Relaxed structures from a DFT study of gaseous Ga(EtCp)Me2; name: (ethylcyclopentadienyl)dimethylgallium

They can include metastable forms and fragments. An ion may have rearranged or come apart. Learned potentials proposed many of the starting structures.

The neutral form of Ga(EtCp)Me2 (9 C, 1 Ga and 15 H atoms, singlet), relaxed in ωB97X-D3(BJ):
25
pbc="F F F"
Ga 0.685 1.183 0.203
C 0.764 -1.939 0.532
C -0.506 -1.345 0.434
C -1.638 -1.782 -0.459
C -1.999 -0.748 -1.531
C -0.526 -0.208 1.295
C 0.785 -0.127 1.938
C 1.555 -1.202 1.435
H 1.102 -2.793 -0.059
H -1.362 -2.734 -0.94
H -2.53 -1.994 0.157
H -1.136 -0.545 -2.185
H -2.303 0.207 -1.072
H -2.832 -1.096 -2.162
H -1.415 0.337 1.618
H 1.034 0.513 2.786
H 2.596 -1.404 1.692
C 1.562 0.656 -1.465
H 2.577 1.082 -1.503
H 1.002 1.062 -2.323
H 1.635 -0.434 -1.57
C 0.295 3.044 0.724
H -0.156 3.106 1.727
H 1.213 3.654 0.722
H -0.403 3.508 0.008

The cation of Ga(EtCp)Me2 (9 C, 1 Ga and 15 H atoms, charge +1, doublet), relaxed in ωB97X-D3(BJ):
25
pbc="F F F"
Ga 0.302 1.358 -0.372
C 1.238 -1.862 0.716
C -0.068 -1.266 0.528
C -1.174 -1.825 -0.295
C -2.112 -0.772 -0.888
C -0.097 -0.027 1.267
C 1.145 0.025 1.99
C 1.963 -1.085 1.592
H 1.578 -2.771 0.217
H -0.748 -2.471 -1.08
H -1.745 -2.51 0.363
H -1.578 -0.105 -1.59
H -2.593 -0.16 -0.11
H -2.912 -1.249 -1.47
H -1.017 0.437 1.634
H 1.415 0.778 2.735
H 2.984 -1.266 1.929
C 1.578 0.627 -1.632
H 2.466 0.238 -1.112
H 1.896 1.399 -2.347
H 1.131 -0.205 -2.199
C -0.752 2.944 -0.028
H -0.489 3.367 0.955
H -0.588 3.712 -0.797
H -1.823 2.689 -0.006

The anion of Ga(EtCp)Me2 (9 C, 1 Ga and 15 H atoms, charge -1, doublet), relaxed in ωB97X-D3(BJ):
25
pbc="F F F"
Ga -0.17 1.525 -0.694
C 1.121 -1.705 0.102
C -0.181 -1.24 0.227
C -1.425 -1.883 -0.322
C -2.512 -2.134 0.73
C -0.129 0.038 0.914
C 1.261 0.261 1.267
C 2.014 -0.779 0.74
H 1.419 -2.605 -0.446
H -1.846 -1.237 -1.117
H -1.15 -2.838 -0.804
H -2.842 -1.185 1.183
H -2.133 -2.778 1.541
H -3.4 -2.619 0.287
H -0.962 0.443 1.498
H 1.638 1.124 1.821
H 3.105 -0.857 0.762
C 1.211 1.106 -2.096
H 2.176 1.575 -1.828
H 0.903 1.483 -3.086
H 1.367 0.018 -2.164
C 0.092 3.311 0.237
H -0.496 3.374 1.17
H 1.158 3.455 0.492
H -0.219 4.148 -0.413
